Relaxed structures from a DFT study of the C40 TaSi2(0001) / 7 atomic planes of Ta-terminated rock-salt TaN(111) / C40 TaSi2(0001) junction

They can include metastable forms and reference structures, such as a clean host or a free molecule. Learned potentials proposed many of the starting structures, and made any amorphous part.

The stack (21 N, 60 Si and 58 Ta atoms), relaxed in r2SCAN under constraints:
139
Lattice="8.2573 0 0 -4.1287 7.1511 0 0 0 43" pbc="T T F"
Si 0.756 1.192 6.5
Si 3.373 1.192 6.5
Ta 6.193 1.192 6.5
Si -0.756 3.576 6.5
Ta 2.064 3.576 6.5
Si 4.884 3.576 6.5
Ta -2.064 5.959 6.5
Si 0.756 5.959 6.5
Si 3.373 5.959 6.5
Ta 4.129 0 8.687
Si 1.41 0.058 8.687
Si 2.719 2.325 8.687
Ta 0 2.384 8.687
Si 5.539 2.442 8.687
Si -1.41 4.709 8.687
Si 1.41 4.826 8.687
Ta 4.129 4.767 8.687
Si 2.719 7.093 8.687
Ta 0 0.005 10.875
Si 2.723 0.042 10.893
Si 1.409 2.34 10.883
Si -1.404 2.448 10.862
Ta 4.133 2.384 10.888
Si -2.724 4.727 10.891
Ta -0.003 4.764 10.874
Si 2.712 4.797 10.863
Si 1.402 7.087 10.865
Ta 6.167 1.21 13.015
Si 3.39 5.905 13.008
Si 0.761 1.218 13.065
Si 3.342 1.188 13.092
Si -0.76 3.583 13.075
Ta 2.069 3.566 13.101
Si 4.899 3.575 13.1
Si 0.784 5.941 13.06
Ta -2.054 5.963 13.118
Si 2.799 7.108 15.024
Ta -0.096 2.396 15.229
Ta 4.196 4.829 15.249
Ta 0.011 7.058 15.203
Si 5.372 2.247 15.317
Si 1.308 0.119 15.396
Si -1.366 4.787 15.424
Si 1.533 4.787 15.365
Si 2.736 2.413 15.479
Ta 6.295 3.11 17.513
Ta 2.75 7.036 17.492
Ta 4 1.104 17.624
Ta 0.331 4.997 17.577
Ta -2.453 6.093 17.646
Ta 1.076 1.974 17.653
Ta 3.289 4.029 17.69
N 0.324 0.336 18.735
N 5.833 1.377 18.751
N -0.19 3.247 18.933
N 5.035 4.325 18.941
N 2.144 5.437 18.923
N -0.651 6.538 18.852
N 2.743 2.276 19.073
Ta -1.405 4.793 20.026
Ta 3.988 5.881 20.138
Ta 1.068 6.932 20.132
Ta 2.079 0.461 20.166
Ta -0.806 1.492 20.205
Ta 4.614 2.537 20.241
Ta 1.56 3.705 20.223
N 3.403 4.065 21.268
N 0.373 5.172 21.282
N 0.988 1.939 21.405
N 6.479 3.069 21.353
N 3.765 0.828 21.478
N -2.502 5.862 21.533
N 2.672 6.93 21.559
Ta 0.394 0.168 22.568
Ta 5.662 1.329 22.605
Ta 2.739 2.393 22.659
Ta -0.092 3.423 22.652
Ta 5.048 4.09 22.665
Ta 2.1 5.128 22.7
Ta -0.714 6.229 22.791
N -0.764 1.6 23.758
N 2.148 0.599 23.871
N 3.96 5.592 23.886
N 1.109 6.693 23.901
N 4.428 2.536 24.046
N -1.48 4.513 23.981
N 1.601 3.594 24.155
Ta 0.908 1.897 25.143
Ta 3.945 0.785 25.214
Ta 6.254 2.772 25.204
Ta 2.819 6.989 25.176
Ta 3.381 4.026 25.323
Ta 0.26 4.972 25.308
Ta -2.507 6.028 25.269
Si -0.799 1.513 27.356
Si -0.843 6.282 27.43
Si 4.751 1.61 27.494
Si 0.653 3.726 27.47
Si 4.527 6.298 27.491
Ta 2.023 1.469 27.596
Ta -2.252 3.969 27.626
Ta 1.853 6.224 27.597
Si 3.264 3.835 27.792
Si 1.157 0.304 29.739
Si 6.817 0.303 29.743
Ta -0.149 2.679 29.727
Ta 4.011 0.293 29.753
Si 2.699 2.632 29.829
Si 5.3 2.704 29.77
Si -1.429 5.085 29.754
Si 1.172 5.067 29.77
Ta 4.013 5.1 29.813
Si 0.527 1.449 31.947
Si -0.791 3.924 31.944
Si 3.35 1.523 31.973
Ta 6.064 1.499 31.953
Si 4.654 3.822 31.972
Ta 1.927 3.875 31.96
Si 0.525 6.211 31.95
Ta -2.198 6.262 31.954
Si 3.332 6.333 31.97
Si -0.787 1.438 34.149
Ta 1.932 1.496 34.149
Si 4.65 1.555 34.149
Si 3.342 3.821 34.149
Ta -2.197 3.88 34.149
Si 0.522 3.938 34.149
Si -0.787 6.205 34.149
Si -3.607 6.322 34.149
Ta 1.932 6.264 34.149
Si 1.176 0.304 36.336
Ta 3.996 0.304 36.336
Si 6.816 0.304 36.336
Ta -0.133 2.688 36.336
Si 2.687 2.688 36.336
Si 5.305 2.688 36.336
Si -1.441 5.072 36.336
Si 1.176 5.072 36.336
Ta 3.996 5.072 36.336

The stack (21 N, 60 Si and 58 Ta atoms), relaxed in r2SCAN under constraints:
139
Lattice="8.2573 0 0 -4.1287 7.1511 0 0 0 43" pbc="T T F"
Si 0.756 1.192 6.5
Si 3.373 1.192 6.5
Ta 6.193 1.192 6.5
Si -0.756 3.576 6.5
Ta 2.064 3.576 6.5
Si 4.884 3.576 6.5
Ta -2.064 5.959 6.5
Si 0.756 5.959 6.5
Si 3.373 5.959 6.5
Ta 4.129 0 8.687
Si 1.41 0.058 8.687
Si 2.719 2.325 8.687
Ta 0 2.384 8.687
Si 5.539 2.442 8.687
Si -1.41 4.709 8.687
Si 1.41 4.826 8.687
Ta 4.129 4.767 8.687
Si 2.719 7.093 8.687
Si 2.719 0.043 10.884
Ta 8.254 -0.001 10.885
Si 1.406 2.342 10.893
Si -1.402 2.446 10.865
Ta 4.127 2.379 10.875
Si -2.712 4.738 10.864
Ta 0.004 4.77 10.874
Si 2.725 4.809 10.892
Si 1.405 7.086 10.861
Ta 6.218 1.174 13.016
Si 4.873 3.624 13.004
Si 0.786 1.196 13.092
Si 3.373 1.165 13.066
Si -0.782 3.588 13.059
Ta 2.059 3.573 13.118
Ta -2.066 5.97 13.103
Si 0.759 5.952 13.071
Si 3.36 5.967 13.101
Si 5.466 2.433 15.032
Ta -0.006 2.473 15.212
Ta 4.054 4.696 15.234
Ta 0.096 7.128 15.228
Si 6.998 0.148 15.328
Si 2.83 2.265 15.385
Si -1.552 4.729 15.368
Si 1.364 4.739 15.43
Si -2.729 7.114 15.475
Ta 5.525 2.394 17.507
Ta 1.957 6.387 17.523
Ta 3.075 0.406 17.648
Ta 0.13 1.245 17.622
Ta 2.47 3.418 17.642
Ta -0.329 4.49 17.572
Ta 5.006 5.457 17.677
N 3.822 2.013 18.788
N 6.605 0.979 18.851
N 0.666 2.958 18.861
N -2.183 3.968 18.883
N 3.221 5.187 18.893
N 0.252 6.251 18.924
N 1.36 0.091 19.037
Ta -1.569 5.74 19.938
Ta 4.147 3.661 20.122
Ta 1.438 4.66 20.091
Ta 2.049 1.864 20.172
Ta -1.036 2.589 20.22
Ta 4.944 0.792 20.27
Ta 3.686 6.881 20.298
N 4.966 5.386 21.228
N 3.065 0.269 21.34
N -0.403 4.425 21.335
N 1.789 6.372 21.419
N 0.359 1.469 21.469
N 5.499 2.637 21.489
N 2.514 3.548 21.598
Ta 6.653 1.061 22.511
Ta 3.73 2.033 22.546
Ta -2.812 7.076 22.639
Ta -2.173 4.331 22.737
Ta 3.261 5.306 22.659
Ta 0.024 6.125 22.735
Ta 0.734 3.187 22.81
N 4.909 0.751 23.909
N 1.93 1.735 23.861
N -1.001 2.725 23.89
N 4.284 3.722 23.881
N 1.43 4.941 23.909
N 3.655 6.961 23.998
N -1.68 6.11 24.135
Ta -0.489 4.598 25.077
Ta 5.595 2.491 25.179
Ta 2.459 3.509 25.19
Ta 4.847 5.441 25.192
Ta 0.228 1.413 25.295
Ta 1.887 6.588 25.314
Ta 3.107 0.602 25.383
Si -2.125 4.233 27.318
Si 1.939 1.865 27.417
Si 3.396 4.362 27.426
Si -0.647 6.392 27.441
Si -0.958 1.857 27.5
Ta 4.618 1.757 27.593
Ta 0.7 4.151 27.563
Ta -3.574 6.689 27.598
Si 1.955 6.53 27.793
Si 1.376 0.634 29.744
Si -0.18 3.007 29.716
Ta 2.694 3.007 29.718
Si 5.486 3.006 29.728
Ta -1.476 5.379 29.712
Si 3.977 0.615 29.772
Ta 6.811 0.649 29.806
Si 1.373 5.329 29.813
Si 3.985 5.407 29.761
Ta 0.606 1.811 31.937
Si 3.324 1.772 31.936
Si -0.797 4.152 31.929
Ta 4.74 4.202 31.945
Si -2.112 6.625 31.928
Ta 0.606 6.579 31.945
Si 6.136 1.886 31.959
Si 2.028 4.221 31.954
Si 3.33 6.522 31.959
Si 2.018 1.756 34.134
Ta 4.736 1.814 34.134
Si -0.802 1.873 34.134
Si -2.111 4.14 34.134
Ta 0.608 4.198 34.134
Si 3.326 4.256 34.134
Si 2.018 6.523 34.134
Ta -3.521 6.582 34.134
Si -0.802 6.64 34.134
Si 1.363 0.622 36.321
Si 3.981 0.622 36.321
Ta 6.801 0.622 36.321
Si -0.148 3.006 36.321
Ta 2.672 3.006 36.321
Si 5.492 3.006 36.321
Ta -1.457 5.39 36.321
Si 1.363 5.39 36.321
Si 3.981 5.39 36.321

The stack (21 N, 60 Si and 58 Ta atoms), relaxed in r2SCAN under constraints:
139
Lattice="8.2573 0 0 -4.1287 7.1511 0 0 0 43" pbc="T T F"
Si 0.756 1.192 6.5
Si 3.373 1.192 6.5
Ta 6.193 1.192 6.5
Si -0.756 3.576 6.5
Ta 2.064 3.576 6.5
Si 4.884 3.576 6.5
Ta -2.064 5.959 6.5
Si 0.756 5.959 6.5
Si 3.373 5.959 6.5
Ta 4.129 0 8.687
Si 1.41 0.058 8.687
Si 2.719 2.325 8.687
Ta 0 2.384 8.687
Si 5.539 2.442 8.687
Si -1.41 4.709 8.687
Si 1.41 4.826 8.687
Ta 4.129 4.767 8.687
Si 2.719 7.093 8.687
Si 2.719 0.048 10.882
Si 1.404 2.339 10.893
Si -1.403 2.444 10.866
Ta 4.125 2.38 10.874
Si -2.711 4.735 10.865
Ta 0.002 4.769 10.875
Si 2.724 4.811 10.89
Si 1.406 7.089 10.86
Ta 4.128 7.15 10.884
Ta 6.211 1.172 13.018
Si 4.87 3.617 13.008
Si 0.785 1.197 13.098
Si 3.376 1.17 13.071
Si -0.779 3.588 13.062
Ta 2.055 3.577 13.106
Ta -2.065 5.973 13.095
Si 0.76 5.956 13.069
Si 3.362 5.964 13.097
Si 5.494 2.433 15.037
Ta 0 2.471 15.223
Ta 4.042 4.684 15.238
Ta 0.074 7.133 15.225
Si 6.993 0.135 15.349
Si -1.543 4.754 15.304
Si 2.812 2.265 15.399
Si 1.366 4.752 15.406
Si -2.773 7.111 15.482
Ta 5.265 2.264 17.499
Ta -0.342 4.491 17.496
Ta 1.896 6.358 17.528
Ta 2.415 3.421 17.645
Ta 2.993 0.367 17.655
Ta 0.041 1.266 17.661
Ta 4.937 5.478 17.685
N -2.192 3.975 18.561
N 6.536 1.02 18.881
N 3.559 2.087 18.935
N 0.629 2.928 18.896
N 0.107 6.201 18.92
N 3.116 5.107 18.953
N 1.301 0.023 19.053
Ta -1.214 2.844 20.104
Ta 4.429 3.757 20.098
Ta -1.667 5.607 20.089
Ta 4.789 0.855 20.193
Ta 1.189 4.629 20.162
Ta 1.85 1.712 20.324
Ta 3.671 6.821 20.285
N 1.792 6.432 21.212
N 3.085 0.141 21.365
N -0.095 1.49 21.42
N 2.651 3.548 21.375
N -0.545 4.458 21.55
N 4.856 5.403 21.491
N 5.477 2.446 21.594
Ta 1.263 0.108 22.54
Ta 3.585 1.988 22.55
Ta 0.78 3.088 22.538
Ta 6.53 0.864 22.692
Ta 2.961 5.24 22.676
Ta 0.268 6.206 22.728
Ta -2.288 4.095 22.923
N -1.619 5.898 23.812
N 1.839 1.759 23.949
N -0.997 2.724 23.905
N 4.134 3.701 23.946
N 4.714 0.809 24.011
N 1.334 4.704 23.998
N 3.726 6.819 23.982
Ta 2.944 0.368 25.223
Ta -0.439 4.575 25.191
Ta 4.871 5.414 25.161
Ta 1.839 6.576 25.213
Ta 0.029 1.374 25.306
Ta 5.503 2.408 25.329
Ta 2.464 3.388 25.325
Si 6.591 1.074 27.425
Si -1.688 5.833 27.37
Si 1.237 1.091 27.529
Si 5.055 3.655 27.474
Si 1.005 5.752 27.483
Ta 3.908 1.16 27.63
Ta -0.268 3.4 27.629
Ta 3.742 5.916 27.61
Si 2.486 3.555 27.806
Ta -2.357 4.702 29.737
Si -1.082 2.298 29.766
Ta 1.741 2.289 29.828
Si 4.578 2.315 29.793
Si 0.446 4.678 29.78
Si 3.049 4.756 29.841
Si -3.659 7.083 29.75
Si -1.07 7.081 29.763
Ta 1.735 7.088 29.751
Ta -0.311 1.121 31.966
Si 2.418 1.051 31.983
Si 5.227 1.168 31.963
Si -1.717 3.458 31.955
Ta 3.821 3.51 31.971
Si 1.094 3.563 31.984
Si -3.037 5.933 31.955
Ta -0.315 5.883 31.968
Si 2.399 5.863 31.983
Si 1.098 1.062 34.16
Ta 3.817 1.12 34.16
Si 6.535 1.179 34.16
Si 5.227 3.446 34.16
Ta -0.312 3.504 34.16
Si 2.407 3.563 34.16
Si 1.098 5.829 34.16
Si -1.722 5.946 34.16
Ta 3.817 5.888 34.16
Si -1.068 2.312 36.347
Ta 1.752 2.312 36.347
Si 4.572 2.312 36.347
Ta -2.376 4.696 36.347
Si 0.444 4.696 36.347
Si 3.061 4.696 36.347
Si -3.685 7.08 36.347
Si -1.068 7.08 36.347
Ta 1.752 7.08 36.347

One of the parted halves (21 N, 30 Si and 43 Ta atoms), relaxed in r2SCAN with the first 18 atoms held:
94
Lattice="8.2573 0 0 -4.1287 7.1511 0 0 0 43" pbc="T T F"
Si 0.756 1.192 6.5
Si 3.373 1.192 6.5
Ta 6.193 1.192 6.5
Si -0.756 3.576 6.5
Ta 2.064 3.576 6.5
Si 4.884 3.576 6.5
Ta -2.064 5.959 6.5
Si 0.756 5.959 6.5
Si 3.373 5.959 6.5
Ta 4.129 0 8.687
Si 1.41 0.058 8.687
Si 2.719 2.325 8.687
Ta 0 2.384 8.687
Si 5.539 2.442 8.687
Si -1.41 4.709 8.687
Si 1.41 4.826 8.687
Ta 4.129 4.767 8.687
Si 2.719 7.093 8.687
Si 2.719 0.042 10.884
Ta 8.255 0.002 10.887
Si 1.408 2.345 10.893
Si -1.402 2.449 10.862
Ta 4.128 2.377 10.874
Si -2.711 4.741 10.863
Ta 0.004 4.771 10.873
Si 2.724 4.808 10.892
Si 1.405 7.085 10.858
Ta 6.218 1.173 13.005
Si 4.868 3.628 13
Si 0.786 1.2 13.098
Si 3.374 1.162 13.064
Si -0.78 3.59 13.056
Ta 2.065 3.573 13.126
Ta -2.071 5.969 13.108
Si 0.759 5.953 13.068
Si 3.36 5.967 13.096
Si 5.474 2.429 15.004
Ta -0.015 2.481 15.217
Ta 4.053 4.703 15.23
Ta 0.084 7.127 15.231
Si 6.997 0.14 15.306
Si 2.837 2.272 15.408
Si -1.547 4.734 15.375
Si 1.357 4.742 15.431
Si -2.746 7.114 15.477
Ta 5.405 2.51 17.459
Ta 1.928 6.413 17.496
Ta 3.043 0.43 17.649
Ta 0.07 1.242 17.625
Ta 2.424 3.453 17.641
Ta -0.35 4.52 17.611
Ta 4.956 5.488 17.69
N 6.51 1.059 18.748
N 3.798 2.041 18.786
N 0.656 2.953 18.844
N -2.226 4.011 18.877
N 3.169 5.223 18.909
N 0.211 6.329 18.891
N 1.33 0.12 19.034
Ta -1.597 5.781 19.931
Ta 1.356 4.739 20.047
Ta -1.057 2.623 20.109
Ta 4.141 3.688 20.118
Ta 4.945 0.793 20.244
Ta 2.041 1.883 20.17
Ta 3.598 6.989 20.228
N 4.916 5.482 21.311
N 3.03 0.262 21.366
N 0.257 1.601 21.439
N 5.524 2.658 21.448
N -0.463 4.493 21.383
N 1.822 6.342 21.397
N 2.427 3.635 21.544
Ta 6.588 1.044 22.516
Ta 3.676 2.11 22.458
Ta 1.176 0.092 22.652
Ta -2.175 4.266 22.825
Ta 3.238 5.332 22.779
Ta 0.132 6.212 22.783
Ta 0.661 3.267 22.871
N 4.863 0.87 23.872
N 1.941 1.814 23.862
N -1.163 2.637 23.872
N 4.221 3.737 23.853
N 1.502 4.939 23.93
N -1.682 6.096 23.957
N 3.561 7.104 24.027
Ta -0.484 4.571 25.012
Ta 2.496 3.542 25.139
Ta 4.846 5.625 25.063
Ta 3.103 0.543 25.169
Ta 0.2 1.547 25.171
Ta 5.423 2.595 25.162
Ta 1.828 6.626 25.152

One of the parted halves (30 Si and 15 Ta atoms), relaxed in r2SCAN with the first 18 atoms held:
45
Lattice="8.2573 0 0 -4.1287 7.1511 0 0 0 43" pbc="T T F"
Si 2.018 1.756 34.134
Ta 4.736 1.814 34.134
Si -0.802 1.873 34.134
Si -2.111 4.14 34.134
Ta 0.608 4.198 34.134
Si 3.326 4.256 34.134
Si 2.018 6.523 34.134
Ta -3.521 6.582 34.134
Si -0.802 6.64 34.134
Si 1.363 0.622 36.321
Si 3.981 0.622 36.321
Ta 6.801 0.622 36.321
Si -0.148 3.006 36.321
Ta 2.672 3.006 36.321
Si 5.492 3.006 36.321
Ta -1.457 5.39 36.321
Si 1.363 5.39 36.321
Si 3.981 5.39 36.321
Si -0.725 1.769 27.477
Si 1.958 1.843 27.474
Si -2.188 4.245 27.474
Si 3.399 4.16 27.473
Si -0.742 6.538 27.469
Si 1.961 6.631 27.469
Ta 4.738 1.817 27.644
Ta 0.611 4.194 27.644
Ta -3.518 6.58 27.65
Si 1.379 0.622 29.733
Si 3.966 0.624 29.728
Si -0.163 3.008 29.73
Si 5.507 3.007 29.731
Si 1.377 5.391 29.727
Si 3.965 5.391 29.733
Ta 6.8 0.624 29.762
Ta 2.67 3.007 29.758
Ta -1.457 5.391 29.761
Ta 0.608 1.815 31.94
Si 3.335 1.762 31.938
Si 6.138 1.869 31.94
Si -0.794 4.145 31.94
Ta 4.737 4.199 31.941
Si 2.009 4.252 31.938
Si 3.335 6.529 31.94
Si -2.119 6.635 31.94
Ta 0.608 6.583 31.94
